Relaxed structures from a DFT study of CH3C(O)CC(CH)O adsorbed on Mo(110)

They can include metastable forms and reference structures, such as a clean host or a free molecule. Learned potentials proposed many of the starting structures, and made any amorphous part.

A slab (C5H4Mo64O2), relaxed in rev-vdW-DF2 with the first 32 atoms held:
75
Lattice="10.9074 0 0 -3.6358 10.2836 0 0 0 25" pbc="T T F"
Mo 0 0 6
Mo 2.727 0 6
Mo 5.454 0 6
Mo 8.181 0 6
Mo -0.909 2.571 6
Mo 1.818 2.571 6
Mo 4.545 2.571 6
Mo 7.272 2.571 6
Mo -1.818 5.142 6
Mo 0.909 5.142 6
Mo 3.636 5.142 6
Mo 6.363 5.142 6
Mo -2.727 7.713 6
Mo 0 7.713 6
Mo 2.727 7.713 6
Mo 5.454 7.713 6
Mo 0.909 1.285 8.226
Mo 3.636 1.285 8.226
Mo 6.363 1.285 8.226
Mo 9.089 1.285 8.226
Mo 0 3.856 8.226
Mo 2.727 3.856 8.226
Mo 5.454 3.856 8.226
Mo 8.181 3.856 8.226
Mo -0.909 6.427 8.226
Mo 1.818 6.427 8.226
Mo 4.545 6.427 8.226
Mo 7.272 6.427 8.226
Mo -1.818 8.998 8.226
Mo 0.909 8.998 8.226
Mo 3.636 8.998 8.226
Mo 6.363 8.998 8.226
Mo 0.012 0.031 10.444
Mo 2.742 0.001 10.448
Mo -0.902 2.582 10.442
Mo 0.003 7.705 10.447
Mo 2.725 7.688 10.439
Mo 1.824 2.574 10.469
Mo 4.545 2.579 10.453
Mo 7.286 2.557 10.456
Mo 0.907 5.135 10.461
Mo 3.624 5.134 10.456
Mo 9.08 5.145 10.456
Mo 6.357 5.155 10.477
Mo -2.718 7.724 10.46
Mo 5.451 7.705 10.501
Mo 1.83 10.274 10.461
Mo 4.578 10.267 10.512
Mo 0.938 1.275 12.564
Mo 3.631 1.266 12.6
Mo 6.313 1.301 12.606
Mo -0.007 3.839 12.582
Mo 5.456 3.817 12.564
Mo 8.2 3.806 12.602
Mo 2.725 3.852 12.597
Mo -0.933 6.42 12.601
Mo 1.84 6.409 12.589
Mo -1.726 8.97 12.6
Mo 0.903 8.979 12.597
Mo 9.054 1.36 12.729
Mo 4.492 6.422 12.687
Mo 7.322 6.368 12.689
Mo 3.551 8.932 12.701
Mo 6.538 8.982 12.716
C 7.55 0.371 14.124
O 5.957 6.216 14.295
C 5.006 8.38 14.293
O 9.953 0.152 14.373
C 5.077 9.808 14.376
C 6.109 7.549 14.67
H 6.975 0.679 15.018
H 7.863 7.173 15.854
C 6.93 7.751 15.914
H 7.174 8.811 16.058
H 6.356 7.394 16.787

A slab (C5H4Mo64O2), relaxed in rev-vdW-DF2 with the first 32 atoms held:
75
Lattice="10.9074 0 0 -3.6358 10.2836 0 0 0 25" pbc="T T F"
Mo 0 0 6
Mo 2.727 0 6
Mo 5.454 0 6
Mo 8.181 0 6
Mo -0.909 2.571 6
Mo 1.818 2.571 6
Mo 4.545 2.571 6
Mo 7.272 2.571 6
Mo -1.818 5.142 6
Mo 0.909 5.142 6
Mo 3.636 5.142 6
Mo 6.363 5.142 6
Mo -2.727 7.713 6
Mo 0 7.713 6
Mo 2.727 7.713 6
Mo 5.454 7.713 6
Mo 0.909 1.285 8.226
Mo 3.636 1.285 8.226
Mo 6.363 1.285 8.226
Mo 9.089 1.285 8.226
Mo 0 3.856 8.226
Mo 2.727 3.856 8.226
Mo 5.454 3.856 8.226
Mo 8.181 3.856 8.226
Mo -0.909 6.427 8.226
Mo 1.818 6.427 8.226
Mo 4.545 6.427 8.226
Mo 7.272 6.427 8.226
Mo -1.818 8.998 8.226
Mo 0.909 8.998 8.226
Mo 3.636 8.998 8.226
Mo 6.363 8.998 8.226
Mo 2.713 0 10.444
Mo -0.873 2.598 10.444
Mo 1.834 2.591 10.434
Mo 4.558 2.563 10.447
Mo 6.359 5.141 10.448
Mo 5.443 7.704 10.449
Mo 10.871 0.017 10.507
Mo 7.279 2.578 10.463
Mo 3.636 5.144 10.459
Mo -1.816 5.152 10.466
Mo 0.908 5.16 10.466
Mo -0.009 7.715 10.462
Mo 2.717 7.694 10.463
Mo 8.164 7.731 10.477
Mo 1.827 10.278 10.47
Mo 4.533 10.272 10.478
Mo 3.641 1.289 12.591
Mo -0.049 3.824 12.645
Mo 5.464 3.829 12.604
Mo 2.732 3.853 12.562
Mo 8.102 3.928 12.607
Mo -0.932 6.392 12.608
Mo 1.784 6.402 12.601
Mo 4.522 6.436 12.596
Mo 7.241 6.427 12.604
Mo 3.655 8.933 12.649
Mo -1.808 8.982 12.624
Mo 0.817 8.987 12.565
Mo 6.285 1.279 12.699
Mo 1.068 1.357 12.659
Mo 9.01 1.402 12.677
Mo 6.282 8.905 12.745
O -3.107 10.01 14.062
C -0.331 2.034 14.182
C 10.33 0.613 14.348
O 3.066 10.214 14.293
C 5.447 10.184 14.337
C 7.873 0.578 14.683
H -0.462 2.737 15.022
H 6.845 2.106 15.808
C 7.703 1.427 15.913
H 8.603 2.02 16.119
H 7.517 0.766 16.777

A slab (C5H4Mo64O2), relaxed in rev-vdW-DF2 with the first 32 atoms held:
75
Lattice="10.9074 0 0 -3.6358 10.2836 0 0 0 25" pbc="T T F"
Mo 0 0 6
Mo 2.727 0 6
Mo 5.454 0 6
Mo 8.181 0 6
Mo -0.909 2.571 6
Mo 1.818 2.571 6
Mo 4.545 2.571 6
Mo 7.272 2.571 6
Mo -1.818 5.142 6
Mo 0.909 5.142 6
Mo 3.636 5.142 6
Mo 6.363 5.142 6
Mo -2.727 7.713 6
Mo 0 7.713 6
Mo 2.727 7.713 6
Mo 5.454 7.713 6
Mo 0.909 1.285 8.226
Mo 3.636 1.285 8.226
Mo 6.363 1.285 8.226
Mo 9.089 1.285 8.226
Mo 0 3.856 8.226
Mo 2.727 3.856 8.226
Mo 5.454 3.856 8.226
Mo 8.181 3.856 8.226
Mo -0.909 6.427 8.226
Mo 1.818 6.427 8.226
Mo 4.545 6.427 8.226
Mo 7.272 6.427 8.226
Mo -1.818 8.998 8.226
Mo 0.909 8.998 8.226
Mo 3.636 8.998 8.226
Mo 6.363 8.998 8.226
Mo 9.991 2.558 10.446
Mo 3.657 5.172 10.418
Mo 6.376 5.161 10.429
Mo -0.915 10.275 10.45
Mo 5.441 0.01 10.48
Mo 1.801 2.566 10.511
Mo 4.536 2.583 10.488
Mo 7.249 2.576 10.452
Mo -1.808 5.129 10.466
Mo 0.926 5.141 10.492
Mo -2.724 7.703 10.459
Mo -0.001 7.709 10.46
Mo 2.714 7.732 10.452
Mo 5.454 7.73 10.459
Mo 4.532 10.281 10.458
Mo 7.269 10.272 10.461
Mo 4.546 6.457 12.537
Mo 6.402 1.227 12.641
Mo 9.005 1.292 12.567
Mo 8.19 3.861 12.585
Mo 7.252 6.402 12.589
Mo -0.965 6.452 12.615
Mo 0.889 8.943 12.611
Mo -1.839 8.991 12.602
Mo 3.588 8.997 12.617
Mo 6.346 8.999 12.582
Mo 0.936 1.219 12.66
Mo 3.551 1.177 12.71
Mo -0.116 3.866 12.747
Mo 5.454 3.861 12.652
Mo 2.831 3.975 12.678
Mo 1.767 6.426 12.66
O 5.19 2.325 14.093
C 1.403 4.679 14.2
O 0.431 2.499 14.313
C 2.838 2.512 14.304
C 1.603 3.235 14.446
C 4.11 3.16 14.551
H 1.382 5.409 15.03
H 5.408 4.428 15.732
C 4.448 3.9 15.819
H 3.665 4.637 16.04
H 4.51 3.187 16.659

A slab (C5H4Mo64O2), relaxed in rev-vdW-DF2 with the first 32 atoms held:
75
Lattice="10.9074 0 0 -3.6358 10.2836 0 0 0 25" pbc="T T F"
Mo 0 0 6
Mo 2.727 0 6
Mo 5.454 0 6
Mo 8.181 0 6
Mo -0.909 2.571 6
Mo 1.818 2.571 6
Mo 4.545 2.571 6
Mo 7.272 2.571 6
Mo -1.818 5.142 6
Mo 0.909 5.142 6
Mo 3.636 5.142 6
Mo 6.363 5.142 6
Mo -2.727 7.713 6
Mo 0 7.713 6
Mo 2.727 7.713 6
Mo 5.454 7.713 6
Mo 0.909 1.285 8.226
Mo 3.636 1.285 8.226
Mo 6.363 1.285 8.226
Mo 9.089 1.285 8.226
Mo 0 3.856 8.226
Mo 2.727 3.856 8.226
Mo 5.454 3.856 8.226
Mo 8.181 3.856 8.226
Mo -0.909 6.427 8.226
Mo 1.818 6.427 8.226
Mo 4.545 6.427 8.226
Mo 7.272 6.427 8.226
Mo -1.818 8.998 8.226
Mo 0.909 8.998 8.226
Mo 3.636 8.998 8.226
Mo 6.363 8.998 8.226
Mo 0.019 0.029 10.433
Mo -0.887 2.581 10.438
Mo 2.732 0.001 10.461
Mo 1.826 2.577 10.46
Mo 4.54 2.577 10.456
Mo 7.29 2.56 10.463
Mo 0.908 5.142 10.465
Mo 3.624 5.141 10.457
Mo 9.081 5.144 10.465
Mo 6.353 5.154 10.479
Mo -2.716 7.717 10.456
Mo 0.005 7.708 10.462
Mo 2.731 7.695 10.457
Mo 5.453 7.706 10.495
Mo 1.825 10.275 10.47
Mo 4.563 10.275 10.483
Mo 0.901 1.271 12.59
Mo 3.617 1.272 12.603
Mo 6.299 1.299 12.615
Mo -0.006 3.817 12.588
Mo 5.453 3.81 12.569
Mo 8.171 3.832 12.588
Mo 2.712 3.857 12.597
Mo -0.941 6.422 12.596
Mo 1.843 6.421 12.604
Mo -1.787 8.982 12.61
Mo 0.888 8.982 12.598
Mo 6.465 8.998 12.615
Mo 9.087 1.271 12.664
Mo 4.482 6.43 12.685
Mo 7.298 6.359 12.694
Mo 3.609 8.962 12.682
C 7.646 0.452 14.109
O 5.939 6.327 14.307
C 5.109 8.563 14.265
H 6.941 1.11 14.702
C 6.053 7.633 14.749
C 4.62 9.74 15.04
H 7.799 7.201 15.922
C 6.88 7.8 15.985
H 7.129 8.854 16.157
O 4.605 9.83 16.264
H 6.29 7.451 16.85

A slab (C5H4Mo64O2), relaxed in rev-vdW-DF2 with the first 32 atoms held:
75
Lattice="10.9074 0 0 -3.6358 10.2836 0 0 0 25" pbc="T T F"
Mo 0 0 6
Mo 2.727 0 6
Mo 5.454 0 6
Mo 8.181 0 6
Mo -0.909 2.571 6
Mo 1.818 2.571 6
Mo 4.545 2.571 6
Mo 7.272 2.571 6
Mo -1.818 5.142 6
Mo 0.909 5.142 6
Mo 3.636 5.142 6
Mo 6.363 5.142 6
Mo -2.727 7.713 6
Mo 0 7.713 6
Mo 2.727 7.713 6
Mo 5.454 7.713 6
Mo 0.909 1.285 8.226
Mo 3.636 1.285 8.226
Mo 6.363 1.285 8.226
Mo 9.089 1.285 8.226
Mo 0 3.856 8.226
Mo 2.727 3.856 8.226
Mo 5.454 3.856 8.226
Mo 8.181 3.856 8.226
Mo -0.909 6.427 8.226
Mo 1.818 6.427 8.226
Mo 4.545 6.427 8.226
Mo 7.272 6.427 8.226
Mo -1.818 8.998 8.226
Mo 0.909 8.998 8.226
Mo 3.636 8.998 8.226
Mo 6.363 8.998 8.226
Mo 1.801 2.553 10.429
Mo 4.525 2.551 10.439
Mo -2.7 7.726 10.432
Mo 5.464 7.727 10.437
Mo 8.178 0 10.459
Mo 7.258 2.57 10.479
Mo 9.988 2.57 10.457
Mo 0.911 5.144 10.467
Mo 3.654 5.131 10.48
Mo 6.352 5.133 10.493
Mo 9.08 5.15 10.482
Mo 0.022 7.709 10.458
Mo 2.736 7.704 10.479
Mo -0.906 10.275 10.467
Mo 1.817 10.282 10.461
Mo 7.27 10.282 10.461
Mo 0.916 1.282 12.588
Mo 3.669 1.286 12.586
Mo 6.355 1.315 12.618
Mo 9.083 1.295 12.617
Mo 0.069 3.802 12.59
Mo 2.722 3.831 12.611
Mo -0.872 6.407 12.646
Mo 1.743 6.456 12.636
Mo 7.226 6.484 12.632
Mo -1.814 9.008 12.574
Mo 0.925 8.988 12.611
Mo 3.639 8.993 12.607
Mo 6.36 8.982 12.587
Mo 8.293 3.778 12.658
Mo 4.487 6.483 12.681
Mo 5.51 3.851 12.754
C 3.829 4.879 14.091
O 8.508 5.441 14.074
C 6.167 5.301 14.285
H 2.898 4.547 14.652
C 7.364 5.895 14.765
C 4.897 5.264 15.041
H -2.481 7.396 15.855
C 7.602 6.683 16.002
O 4.761 5.419 16.259
H 6.689 7.213 16.295
H 7.869 6 16.828
